Relaxed point defects in Sn5W8O22 (P63/m)

Each is one defect in a periodic cell, named by the atoms that it adds and removes. Nearby atoms may have rearranged, and its site needn't be the most stable one. Unless it was free, the lattice is the bulk crystal's, which may come from another functional.

Ta in place of one W atom (O132Sn30TaW47, charge +2, atomic moments summing to 0.9 μB), loosely relaxed in r2SCAN:
210
Lattice="11.6026 6.6988 0 0 13.3976 0 0 0 18.6323" pbc="T T T"
O 5.984 4.82 0.045
O 1.19 5.809 0.04
O 4.446 9.47 0.049
O 2.114 11.521 0.048
O 0.561 2.763 0.054
O 8.919 5.795 0.054
O 9.845 11.521 0.067
O 5.048 12.506 0.052
O 8.3 16.169 0.063
W 1.072 1.11 1.11
W 4.295 5.209 1.103
W 2.368 7.075 1.105
W 10.095 7.058 1.116
W 4.948 7.81 1.111
W 0.428 11.9 1.111
W 8.155 11.907 1.122
W 6.227 13.773 1.117
W 8.805 14.513 1.127
Sn 0.005 4.479 1.28
Sn 7.722 4.46 1.286
Sn 3.877 11.16 1.279
O 2.257 2.311 2.302
O 4.729 3.579 2.303
O 2.744 5.509 2.27
O 5.458 6.316 2.275
O 0.742 7.508 2.309
O 8.469 7.493 2.309
O 3.402 8.264 2.275
O 11.131 8.258 2.282
O 6.133 9.001 2.318
O 0.862 10.279 2.315
O 8.59 10.276 2.319
O 6.603 12.208 2.286
O 1.592 13.015 2.28
O 9.318 13.017 2.293
O 4.598 14.206 2.314
O 7.259 14.964 2.29
O 10 15.7 2.328
O 10.481 18.897 2.286
W 3.855 2.236 3.148
W 0.003 8.924 3.166
W 7.736 8.915 3.157
O 3.353 3.57 4.641
Sn 2.212 5.382 4.634
Sn 5.831 5.909 4.634
O 3.867 6.688 4.648
O 6.838 7.795 4.644
O 9.175 8.71 4.632
Sn 3.562 8.777 4.637
Sn 11.302 8.783 4.599
Sn 1.965 12.605 4.595
Sn 9.702 12.608 4.638
O 0.003 13.391 4.641
O 2.962 14.485 4.627
Sn 7.447 15.474 4.648
Sn 9.95 18.776 4.617
O 1.428 8.7 4.653
O 7.22 10.27 4.668
Sn 6.078 12.089 4.652
O 7.739 13.387 4.661
O 10.696 14.496 4.651
O 5.298 15.392 4.655
O 11.086 16.976 4.654
W 7.747 8.936 6.115
W 3.897 15.597 6.104
W 11.6 15.617 6.135
O 2.24 2.239 6.925
O 8.539 7.487 6.936
O 4.691 3.551 7.001
O 2.731 5.492 7.034
O 5.452 6.286 7.023
O 0.742 7.503 6.994
O 3.405 8.249 7.027
O 11.146 8.307 6.991
O 6.165 8.953 6.995
O 0.849 10.272 6.999
O 8.597 10.266 7.005
O 6.612 12.191 7.043
O 1.599 12.99 7.005
O 9.331 12.998 7.041
O 4.61 14.186 6.987
O 7.267 14.951 7.031
O 9.998 15.682 6.984
O 10.466 18.905 7.025
Sn 3.892 11.141 8.033
Sn 11.595 11.201 7.997
Sn 7.751 17.869 8.048
W 1.086 1.102 8.09
W 10.103 7.081 8.131
W 4.283 5.188 8.195
W 2.368 7.063 8.195
W 4.944 7.78 8.185
W 0.424 11.896 8.189
W 8.161 11.898 8.208
W 6.236 13.761 8.203
W 8.81 14.499 8.195
O 0.533 2.734 9.241
O 5.978 4.794 9.254
O 1.179 5.799 9.265
O 8.947 5.842 9.258
O 6.561 7.555 9.342
O 4.457 9.446 9.254
O 2.104 11.519 9.258
O 9.862 11.507 9.275
O 5.046 12.499 9.267
O 8.307 16.162 9.255
O 3.283 3.911 9.371
O 9.541 8.523 9.358
O 1.766 8.569 9.363
O 7.163 10.617 9.375
O 2.578 14.318 9.376
O 10.421 14.283 9.361
O 5.613 15.263 9.364
O 11.018 17.332 9.365
W 2.795 5.58 10.42
W 5.37 6.294 10.419
W 3.455 8.167 10.421
W 6.66 12.286 10.435
W 1.483 12.972 10.446
W 9.23 13.027 10.427
W 7.313 14.884 10.424
W 10.543 18.967 10.443
Sn 0.008 8.914 10.581
Sn 7.631 8.906 10.592
Sn 3.869 15.623 10.592
Ta 11.072 8.597 10.683
O 1.084 1.193 11.507
O 10.041 7.102 11.522
O 4.336 5.115 11.591
O 7.01 5.875 11.623
O 2.296 7.071 11.598
O 5.024 7.876 11.574
O 3.019 9.783 11.636
O 5.46 11.093 11.633
O 0.455 11.803 11.628
O 8.206 11.84 11.602
O 3.072 12.534 11.612
O 6.145 13.778 11.596
O 8.858 14.588 11.592
O 6.895 16.516 11.627
O 9.366 17.789 11.625
O 1.584 4.409 11.662
O 10.886 12.661 11.657
O 10.606 9.975 11.843
W 3.864 11.135 12.493
W 7.752 17.86 12.484
W 0.086 4.686 12.628
O 0.001 0.019 13.987
O 0.522 3.191 14.014
Sn 4.192 4.627 13.982
O 6.321 4.69 13.959
O 8.665 5.581 13.974
O 0.926 5.707 14.006
O 3.92 6.725 13.971
Sn 2.017 7.602 14.027
Sn 5.578 8.024 13.993
O 4.39 9.804 13.97
Sn 0.3 11.311 14.008
Sn 8.051 11.329 14.005
O 2.437 11.37 13.975
O 4.762 12.291 13.96
O 7.73 13.407 13.981
Sn 5.771 14.179 13.978
Sn 9.394 14.708 14.001
O 8.259 16.512 13.973
Sn 1.64 1.339 14.094
Sn 9.626 7.46 14.071
O 10.192 11.505 14.062
W 3.868 11.177 15.461
W 11.564 11.157 15.54
W 7.739 17.852 15.463
O 1.107 1.194 16.343
O 1.598 4.391 16.309
O 4.341 5.137 16.34
O 7 5.885 16.298
O 2.296 7.088 16.33
O 10.006 7.07 16.346
O 5.006 7.892 16.346
O 3.014 9.819 16.308
O 5.471 11.105 16.301
O 0.466 11.834 16.348
O 3.122 12.596 16.306
O 6.87 16.511 16.312
O 9.337 17.782 16.317
O 10.691 9.825 16.363
O 8.208 11.838 16.36
O 10.895 12.607 16.384
O 6.147 13.78 16.353
O 8.86 14.588 16.36
Sn 7.721 8.941 17.36
Sn 3.878 15.632 17.352
Sn 11.6 15.615 17.354
W 2.798 5.59 17.508
W 5.378 6.324 17.512
W 3.452 8.195 17.516
W 11.161 8.178 17.539
W 6.658 12.29 17.522
W 1.501 13.019 17.522
W 9.235 13.03 17.539
W 7.308 14.889 17.526
W 10.524 18.97 17.523
O 3.299 3.933 18.564
O 6.557 7.588 18.578
O 1.76 8.577 18.568
O 9.483 8.562 18.585
O 7.161 10.629 18.582
O 2.676 14.292 18.571
O 10.414 14.295 18.596
O 5.617 15.276 18.582
O 11.036 17.321 18.576

Zn in place of one Sn atom (O308Sn69W112Zn), loosely relaxed in r2SCAN:
490
Lattice="0 0 18.6323 19.3377 -6.6988 0 15.4702 13.3976 0" pbc="T T T"
O 19.932 -3.991 0.015
O 17.518 -1.868 0.015
O 20.563 -0.84 0.014
O 12.17 -3.924 0.054
Zn 19.338 -2.234 0.143
O 9.848 -1.877 0.051
O 5.049 -0.896 0.053
O 12.77 -0.882 0.06
O 8.3 2.77 0.052
O 16.025 2.78 0.051
O 23.79 2.779 0.061
O 5.997 4.828 0.051
O 13.716 4.821 0.054
O 21.456 4.82 0.053
O 29.189 4.824 0.051
O 8.918 5.807 0.053
O 16.656 5.803 0.052
O 24.391 5.808 0.051
O 32.123 5.789 0.051
O 12.171 9.469 0.053
O 19.906 9.467 0.052
O 17.584 11.5 0.06
W 20.407 -5.598 1.114
W 8.157 -1.488 1.11
W 15.888 -1.475 1.113
W 23.639 -1.484 1.105
W 6.231 0.374 1.113
W 13.958 0.387 1.115
W 21.716 0.375 1.114
W 8.806 1.11 1.111
W 16.538 1.119 1.106
W 24.295 1.115 1.114
W 12.025 5.212 1.113
W 19.765 5.209 1.112
W 27.499 5.216 1.11
W 10.102 7.076 1.112
W 17.84 7.07 1.112
W 25.574 7.077 1.111
W 33.305 7.064 1.106
W 12.678 7.809 1.113
W 20.415 7.807 1.111
W 28.15 7.814 1.113
W 15.891 11.895 1.114
Sn 11.597 -2.232 1.284
Sn 7.742 4.465 1.282
Sn 15.466 4.472 1.283
Sn 23.208 4.471 1.283
Sn 30.936 4.461 1.282
Sn 19.34 11.159 1.283
O 18.869 -5.151 2.279
O 13.866 -4.397 2.321
O 21.608 -4.42 2.314
O 16.308 -3.104 2.315
O 6.609 -1.19 2.281
O 14.34 -1.179 2.28
O 22.098 -1.181 2.278
O 1.586 -0.389 2.281
O 9.324 -0.38 2.28
O 17.045 -0.368 2.279
O 24.805 -0.379 2.281
O 4.61 0.808 2.321
O 12.335 0.814 2.325
O 20.097 0.826 2.315
O 27.815 0.816 2.32
O 7.264 1.566 2.282
O 14.997 1.575 2.281
O 22.748 1.567 2.281
O 9.996 2.303 2.319
O 17.741 2.3 2.311
O 25.477 2.309 2.325
O 4.723 3.582 2.31
O 12.458 3.586 2.321
O 20.2 3.588 2.321
O 27.937 3.588 2.318
O 10.476 5.512 2.283
O 18.216 5.508 2.282
O 25.95 5.512 2.28
O 13.192 6.318 2.283
O 20.931 6.318 2.281
O 28.666 6.322 2.281
O 16.212 7.505 2.319
O 23.946 7.511 2.317
O 31.682 7.516 2.311
O 11.136 8.266 2.283
O 18.872 8.264 2.28
O 26.606 8.268 2.282
O 13.87 8.997 2.321
O 21.606 9 2.317
O 16.332 10.276 2.325
O 24.065 10.283 2.316
O 14.342 12.2 2.281
W 15.471 -4.462 3.166
W 3.865 2.232 3.166
W 11.595 2.236 3.172
W 19.34 2.231 3.166
W 27.079 2.237 3.172
W 15.47 8.924 3.172
W 23.206 8.932 3.169
O 16.898 -4.688 4.65
Sn 19.033 -4.613 4.632
O 22.684 -3.118 4.65
Sn 21.55 -1.309 4.633
Sn 17.43 -0.779 4.632
O 14.949 -3.115 4.657
Sn 6.078 -1.308 4.657
Sn 13.815 -1.307 4.658
Sn 9.695 -0.78 4.657
Sn 25.169 -0.778 4.655
O 7.734 -0.001 4.657
O 15.469 0.002 4.655
O 23.207 -0.001 4.655
O 2.958 1.106 4.657
O 10.687 1.11 4.659
O 18.429 1.108 4.65
O 26.166 1.11 4.658
O 5.296 2.007 4.656
O 13.028 2.01 4.658
O 20.767 2.008 4.657
O 28.505 2.01 4.658
Sn 7.427 2.088 4.656
Sn 15.162 2.09 4.655
Sn 22.9 2.087 4.657
O 11.078 3.585 4.659
O 18.819 3.583 4.657
O 26.558 3.586 4.659
Sn 9.944 5.393 4.66
Sn 17.683 5.387 4.657
Sn 25.419 5.391 4.658
Sn 33.152 5.386 4.656
Sn 13.561 5.915 4.659
Sn 21.299 5.917 4.656
Sn 29.037 5.921 4.656
O 11.601 6.699 4.659
O 19.338 6.697 4.657
O 27.074 6.7 4.657
O 14.562 7.801 4.659
O 22.296 7.806 4.656
O 30.031 7.807 4.656
O 16.899 8.701 4.659
O 24.635 8.706 4.655
Sn 11.301 8.788 4.659
Sn 19.032 8.785 4.657
Sn 26.77 8.788 4.656
O 14.949 10.277 4.658
O 22.686 10.282 4.655
Sn 17.43 12.617 4.657
O 15.468 13.395 4.655
W 15.47 -4.466 6.141
W 3.867 2.231 6.141
W 11.601 2.233 6.145
W 19.338 2.233 6.141
W 27.073 2.233 6.145
W 15.47 8.93 6.145
W 23.205 8.931 6.142
O 18.871 -5.134 7.03
O 13.871 -4.399 6.996
O 21.605 -4.399 6.993
O 16.328 -3.115 6.994
O 6.61 -1.188 7.033
O 14.346 -1.188 7.032
O 22.081 -1.188 7.031
O 1.591 -0.381 7.032
O 9.326 -0.38 7.034
O 17.06 -0.38 7.031
O 24.796 -0.379 7.031
O 4.609 0.814 6.995
O 12.342 0.812 6.995
O 20.079 0.814 6.993
O 27.813 0.812 6.995
O 7.268 1.567 7.033
O 15.002 1.567 7.031
O 22.738 1.567 7.032
O 10.002 2.303 6.999
O 17.737 2.299 6.991
O 25.473 2.303 6.996
O 4.725 3.586 6.99
O 12.462 3.585 6.995
O 20.195 3.584 6.996
O 27.933 3.583 6.998
O 10.478 5.51 7.033
O 18.213 5.51 7.033
O 25.95 5.51 7.033
O 13.193 6.32 7.032
O 20.928 6.318 7.033
O 28.665 6.318 7.034
O 16.209 7.51 6.998
O 23.947 7.511 6.994
O 31.684 7.511 6.989
O 11.135 8.266 7.033
O 18.87 8.265 7.034
O 26.607 8.265 7.033
O 13.869 9 6.996
O 21.606 8.999 6.995
O 16.33 10.281 6.995
O 24.064 10.283 6.995
O 14.347 12.207 7.031
Sn 11.602 -2.233 8.034
Sn 19.337 -2.234 8.031
Sn 7.736 4.465 8.034
Sn 15.47 4.466 8.034
Sn 23.205 4.465 8.035
Sn 30.939 4.465 8.033
Sn 19.337 11.164 8.035
W 20.413 -5.588 8.198
W 8.159 -1.488 8.202
W 15.895 -1.487 8.199
W 23.629 -1.488 8.197
W 6.234 0.376 8.201
W 13.97 0.376 8.2
W 21.705 0.375 8.198
W 8.81 1.111 8.202
W 16.546 1.111 8.198
W 24.281 1.111 8.2
W 12.027 5.211 8.201
W 19.761 5.211 8.202
W 27.498 5.211 8.203
W 10.101 7.074 8.202
W 17.837 7.074 8.202
W 25.573 7.074 8.201
W 33.307 7.074 8.197
W 12.677 7.81 8.201
W 20.413 7.809 8.202
W 28.149 7.809 8.201
W 15.894 11.909 8.2
O 12.172 -3.928 9.26
O 19.905 -3.929 9.259
O 9.85 -1.878 9.261
O 17.585 -1.877 9.26
O 5.05 -0.893 9.26
O 12.787 -0.893 9.259
O 20.522 -0.895 9.259
O 8.303 2.77 9.261
O 16.038 2.771 9.258
O 23.774 2.77 9.26
O 5.983 4.821 9.257
O 13.718 4.821 9.259
O 21.452 4.819 9.26
O 29.188 4.821 9.262
O 8.918 5.805 9.261
O 16.654 5.805 9.261
O 24.389 5.805 9.26
O 32.124 5.804 9.257
O 12.17 9.47 9.26
O 19.906 9.469 9.261
O 17.584 11.519 9.26
O 17.222 -4.824 9.366
O 14.902 -2.77 9.368
O 22.638 -2.771 9.366
O 2.682 0.892 9.368
O 10.418 0.892 9.369
O 18.153 0.893 9.367
O 25.889 0.892 9.366
O 5.619 1.878 9.368
O 13.355 1.877 9.367
O 21.09 1.875 9.368
O 28.824 1.877 9.369
O 11.034 3.927 9.367
O 18.768 3.927 9.368
O 26.504 3.928 9.369
O 14.286 7.592 9.367
O 22.021 7.59 9.368
O 29.757 7.591 9.368
O 17.222 8.576 9.369
O 24.958 8.576 9.367
O 14.902 10.625 9.367
O 22.636 10.626 9.368
W 18.912 -5.215 10.423
W 6.658 -1.111 10.427
W 14.394 -1.111 10.425
W 22.132 -1.112 10.423
W 1.499 -0.377 10.425
W 9.234 -0.377 10.427
W 16.969 -0.375 10.424
W 24.707 -0.378 10.425
W 7.31 1.487 10.427
W 15.045 1.488 10.425
W 22.781 1.485 10.425
W 10.527 5.587 10.426
W 18.262 5.586 10.427
W 25.997 5.588 10.427
W 13.103 6.323 10.426
W 20.838 6.321 10.427
W 28.573 6.323 10.428
W 11.177 8.185 10.427
W 18.913 8.185 10.427
W 26.649 8.186 10.426
W 14.393 12.285 10.425
Sn 15.47 -4.465 10.592
Sn 3.866 2.231 10.592
Sn 11.603 2.232 10.593
Sn 19.339 2.232 10.592
Sn 27.072 2.232 10.594
Sn 15.47 8.931 10.593
Sn 23.205 8.931 10.592
O 20.458 -5.513 11.596
O 10.744 -3.584 11.632
O 18.477 -3.585 11.63
O 13.203 -2.301 11.632
O 20.938 -2.304 11.63
O 8.201 -1.567 11.596
O 15.937 -1.565 11.596
O 23.674 -1.568 11.595
O 3.125 -0.813 11.634
O 10.862 -0.813 11.633
O 18.597 -0.813 11.632
O 6.143 0.379 11.596
O 13.878 0.38 11.592
O 21.618 0.377 11.595
O 8.858 1.187 11.596
O 16.592 1.188 11.595
O 24.33 1.187 11.592
O 6.876 3.114 11.635
O 14.61 3.117 11.631
O 22.347 3.112 11.633
O 30.078 3.113 11.632
O 9.337 4.394 11.631
O 17.07 4.397 11.635
O 24.806 4.396 11.632
O 12.07 5.131 11.595
O 19.805 5.13 11.596
O 27.539 5.133 11.596
O 6.997 5.884 11.631
O 14.73 5.888 11.631
O 22.464 5.884 11.632
O 30.199 5.885 11.636
O 10.012 7.077 11.595
O 17.748 7.077 11.596
O 25.482 7.079 11.595
O 33.216 7.076 11.595
O 12.726 7.886 11.595
O 20.462 7.885 11.596
O 28.197 7.888 11.596
O 18.478 9.812 11.633
O 13.2 11.093 11.63
O 20.936 11.096 11.632
O 15.936 11.828 11.593
W 11.603 -2.233 12.484
W 19.337 -2.234 12.474
W 7.738 4.465 12.484
W 15.469 4.468 12.484
W 23.205 4.464 12.484
W 30.939 4.463 12.484
W 19.336 11.164 12.484
Sn 17.375 -5.93 13.971
O 12.12 -3.582 13.972
O 19.858 -3.585 13.971
Sn 8.035 -2.089 13.971
Sn 15.763 -2.086 13.968
Sn 23.52 -2.085 13.971
O 10.169 -2.008 13.969
O 17.906 -2.01 13.971
O 4.775 -1.11 13.972
O 12.51 -1.108 13.972
O 20.246 -1.107 13.97
O 7.73 0 13.972
O 15.463 0.002 13.968
O 23.211 0.004 13.968
Sn 5.77 0.779 13.972
Sn 13.502 0.782 13.972
Sn 21.252 0.787 13.967
Sn 1.658 1.296 13.967
Sn 9.387 1.306 13.971
Sn 17.116 1.315 13.971
Sn 24.866 1.312 13.971
O 8.255 3.114 13.971
O 15.982 3.119 13.972
O 23.726 3.117 13.972
Sn 11.907 4.611 13.972
Sn 19.645 4.607 13.973
Sn 27.376 4.614 13.972
O 6.312 4.695 13.972
O 14.04 4.701 13.97
O 21.778 4.691 13.972
O 29.509 4.69 13.972
O 8.653 5.587 13.97
O 16.38 5.592 13.971
O 24.116 5.594 13.969
O 31.85 5.583 13.972
O 11.602 6.699 13.972
O 19.339 6.695 13.972
O 27.074 6.702 13.972
Sn 9.642 7.479 13.972
Sn 17.379 7.477 13.972
Sn 25.113 7.482 13.97
Sn 13.258 8.005 13.971
Sn 20.995 8.003 13.97
Sn 28.729 8.01 13.972
O 12.115 9.809 13.97
O 19.86 9.811 13.969
Sn 15.776 11.301 13.972
O 17.909 11.386 13.972
O 15.471 13.389 13.968
W 19.336 -2.234 15.435
W 11.593 -2.233 15.458
W 7.743 4.464 15.459
W 15.467 4.473 15.459
W 23.21 4.474 15.458
W 30.935 4.459 15.459
W 19.342 11.155 15.458
O 20.464 -5.55 16.336
O 10.735 -3.584 16.311
O 18.506 -3.59 16.326
O 13.19 -2.299 16.314
O 20.926 -2.274 16.326
O 8.198 -1.567 16.347
O 15.901 -1.55 16.336
O 23.706 -1.55 16.333
O 3.13 -0.826 16.315
O 10.853 -0.811 16.307
O 18.577 -0.836 16.325
O 6.139 0.379 16.348
O 21.647 0.401 16.336
O 8.853 1.189 16.348
O 16.561 1.208 16.333
O 6.876 3.119 16.312
O 14.592 3.13 16.308
O 22.355 3.124 16.315
O 30.072 3.111 16.311
O 9.343 4.391 16.311
O 17.065 4.395 16.312
O 24.812 4.404 16.307
O 12.07 5.131 16.349
O 19.807 5.127 16.348
O 27.543 5.137 16.347
O 7.017 5.893 16.308
O 14.73 5.896 16.311
O 22.468 5.892 16.31
O 30.203 5.883 16.311
O 33.215 7.04 16.333
O 10.012 7.078 16.348
O 17.749 7.073 16.348
O 25.484 7.082 16.348
O 12.726 7.887 16.349
O 20.462 7.883 16.347
O 28.199 7.892 16.348
O 18.48 9.804 16.307
O 13.198 11.072 16.309
O 20.941 11.089 16.31
O 13.852 0.392 16.353
O 24.354 1.204 16.353
O 15.939 11.799 16.353
Sn 11.588 2.236 17.347
Sn 27.082 2.243 17.347
Sn 15.474 8.918 17.347
Sn 15.467 -4.45 17.357
Sn 3.856 2.22 17.357
Sn 19.353 2.228 17.357
Sn 23.205 8.931 17.35
W 18.911 -5.263 17.498
W 6.656 -1.112 17.518
W 14.369 -1.102 17.521
W 22.175 -1.088 17.498
W 1.504 -0.402 17.521
W 9.23 -0.375 17.517
W 24.737 -0.361 17.52
W 16.927 -0.349 17.499
W 7.305 1.488 17.518
W 15.016 1.507 17.521
W 22.801 1.503 17.521
W 10.527 5.589 17.519
W 18.263 5.582 17.518
W 26 5.592 17.517
W 13.101 6.323 17.519
W 20.839 6.32 17.518
W 28.576 6.327 17.517
W 11.178 8.185 17.519
W 18.914 8.181 17.518
W 26.65 8.189 17.519
W 14.391 12.251 17.52
O 17.23 -4.84 18.56
O 14.881 -2.759 18.577
O 22.649 -2.755 18.559
O 2.683 0.869 18.576
O 10.413 0.894 18.576
O 18.134 0.896 18.56
O 25.908 0.904 18.585
O 5.613 1.876 18.577
O 13.335 1.889 18.584
O 21.11 1.888 18.576
O 28.828 1.88 18.579
O 11.029 3.93 18.58
O 18.773 3.922 18.577
O 26.507 3.932 18.576
O 14.286 7.587 18.58
O 22.022 7.59 18.576
O 29.759 7.598 18.576
O 17.224 8.571 18.577
O 24.958 8.578 18.577
O 14.901 10.604 18.584
O 22.635 10.626 18.576

Ti in place of one Sn atom (O132Sn29TiW48), loosely relaxed in r2SCAN:
210
Lattice="11.6026 6.6988 0 0 13.3976 0 0 0 18.6323" pbc="T T T"
O 0.62 2.717 0.01
O 2.108 11.515 0.048
O 8.287 16.184 0.026
O 5.956 4.826 0.072
O 8.915 5.807 0.063
O 1.133 5.917 0.07
O 4.45 9.484 0.069
O 9.978 11.632 0.102
O 5.074 12.491 0.088
W 1.052 1.161 1.098
W 4.271 5.226 1.138
W 2.388 7.104 1.139
W 10.101 7.083 1.115
W 4.952 7.824 1.125
W 0.43 11.938 1.107
W 8.179 11.898 1.1
Ti 11.032 12.96 1.061
W 6.26 13.784 1.123
W 8.845 14.512 1.066
Sn 3.848 11.177 1.293
Sn 7.724 17.843 1.273
O 2.285 2.296 2.324
O 4.728 3.601 2.332
O 2.74 5.554 2.317
O 5.451 6.333 2.301
O 0.566 7.391 2.261
O 8.47 7.505 2.326
O 3.396 8.304 2.303
O 11.133 8.252 2.307
O 6.131 9.012 2.334
O 0.867 10.257 2.311
O 8.585 10.272 2.309
O 6.677 12.217 2.295
O 9.483 12.934 2.323
O 1.598 13.014 2.286
O 4.635 14.215 2.327
O 7.294 14.937 2.303
O 10.016 15.701 2.286
O 10.48 18.905 2.283
W 7.741 8.934 3.171
W 3.873 15.631 3.17
W 11.561 15.707 3.222
O 1.407 8.646 4.601
Sn 11.304 8.801 4.611
Sn 1.97 12.621 4.597
Sn 7.44 15.461 4.617
O 11.039 16.966 4.617
Sn 9.929 18.854 4.64
O 0.005 0.009 4.654
O 3.358 3.573 4.67
Sn 2.214 5.369 4.677
Sn 5.834 5.911 4.652
O 3.868 6.69 4.673
O 6.822 7.8 4.665
O 9.167 8.695 4.657
Sn 3.569 8.772 4.668
O 7.226 10.275 4.667
Sn 6.082 12.077 4.653
Sn 9.69 12.575 4.745
O 7.747 13.368 4.677
O 2.975 14.493 4.652
O 10.664 14.493 4.671
O 5.311 15.401 4.666
W 7.736 8.912 6.147
W 3.885 15.61 6.147
W 11.593 15.564 6.155
O 0.854 10.251 6.938
O 2.282 2.277 6.993
O 4.738 3.559 7.012
O 2.752 5.485 7.045
O 5.462 6.297 7.044
O 0.734 7.466 7.002
O 8.482 7.49 6.989
O 3.398 8.238 7.045
O 11.145 8.248 7.033
O 6.14 8.981 7.005
O 8.595 10.263 7.005
O 6.615 12.188 7.042
O 1.597 12.992 7.026
O 9.329 12.997 7.045
O 4.619 14.185 6.997
O 7.273 14.941 7.045
O 10.011 15.677 7.01
O 10.482 18.89 7.016
Sn 0.008 4.43 8.049
Sn 3.878 11.142 8.034
Sn 7.735 17.841 8.037
W 1.086 1.083 8.191
W 4.301 5.184 8.214
W 2.374 7.044 8.219
W 10.111 7.054 8.193
W 4.949 7.789 8.21
W 0.429 11.883 8.183
W 8.16 11.885 8.215
W 6.238 13.752 8.21
W 8.804 14.488 8.217
O 2.117 11.487 9.247
O 0.584 2.743 9.261
O 5.991 4.801 9.272
O 1.191 5.778 9.274
O 8.925 5.783 9.253
O 4.439 9.448 9.267
O 9.853 11.498 9.269
O 5.055 12.48 9.27
O 8.306 16.147 9.27
O 3.306 3.905 9.382
O 6.556 7.57 9.375
O 1.756 8.55 9.374
O 9.499 8.553 9.364
O 7.17 10.604 9.38
O 2.693 14.259 9.361
O 10.421 14.268 9.375
O 5.621 15.251 9.379
O 11.04 17.295 9.353
W 2.799 5.562 10.444
W 5.376 6.304 10.441
W 3.448 8.167 10.439
W 11.19 8.157 10.428
W 6.661 12.266 10.437
W 1.509 12.991 10.418
W 9.24 13.001 10.435
W 7.31 14.863 10.438
W 10.531 18.959 10.419
Sn 0.003 8.916 10.597
Sn 7.753 8.901 10.601
Sn 3.861 15.599 10.603
O 1.138 1.155 11.586
O 1.613 4.373 11.647
O 4.342 5.113 11.611
O 7.002 5.871 11.638
O 10.023 7.049 11.583
O 2.283 7.058 11.606
O 4.997 7.868 11.604
O 3.015 9.791 11.644
O 10.765 9.786 11.636
O 5.475 11.076 11.649
O 0.473 11.798 11.586
O 8.206 11.809 11.605
O 3.133 12.556 11.627
O 10.868 12.559 11.631
O 6.148 13.756 11.607
O 8.863 14.565 11.603
O 6.884 16.496 11.641
O 9.34 17.779 11.64
W 0.006 4.445 12.492
W 3.87 11.146 12.495
W 7.741 17.85 12.494
Sn 0.305 11.307 13.95
Sn 8.04 11.3 13.95
Sn 1.663 1.297 14.008
O 0.528 3.112 13.994
Sn 4.166 4.604 13.993
O 6.299 4.686 13.974
O 0.909 5.584 13.97
O 8.635 5.587 13.983
O 3.865 6.693 13.986
Sn 1.901 7.47 13.981
Sn 9.645 7.471 14.033
Sn 5.525 7.997 14
O 4.389 9.807 13.99
O 2.438 11.378 13.971
O 10.17 11.363 13.958
O 4.776 12.283 13.981
O 0.005 13.388 13.966
O 7.74 13.391 13.972
Sn 5.775 14.172 13.987
Sn 9.395 14.706 13.964
O 8.252 16.509 13.981
W 7.718 4.472 15.467
W 3.869 11.17 15.467
W 11.592 11.163 15.465
O 1.119 1.172 16.334
O 1.573 4.429 16.345
O 6.966 5.885 16.322
O 10.002 7.079 16.33
O 3 9.821 16.326
O 10.727 9.828 16.321
O 5.458 11.096 16.334
O 8.197 11.812 16.35
O 3.118 12.587 16.306
O 10.823 12.606 16.254
O 6.133 13.77 16.35
O 8.843 14.612 16.319
O 6.846 16.516 16.303
O 9.314 17.804 16.323
O 4.287 5.152 16.378
O 2.266 7.105 16.375
O 4.984 7.888 16.364
O 0.459 11.818 16.364
Sn 0.134 9.101 17.226
Sn 7.744 8.905 17.339
Sn 3.835 2.247 17.389
W 9.197 13.047 17.447
W 5.341 6.32 17.537
W 3.445 8.202 17.537
W 6.651 12.291 17.533
W 1.493 13.035 17.521
W 7.293 14.896 17.51
W 10.513 19.01 17.518
W 2.747 5.606 17.564
W 11.193 8.216 17.552
O 10.564 14.365 18.44
O 3.273 3.951 18.608
O 6.545 7.59 18.588
O 1.77 8.622 18.594
O 9.477 8.574 18.573
O 7.219 10.631 18.572
O 2.695 14.264 18.587
O 5.62 15.273 18.591
O 11.044 17.34 18.568
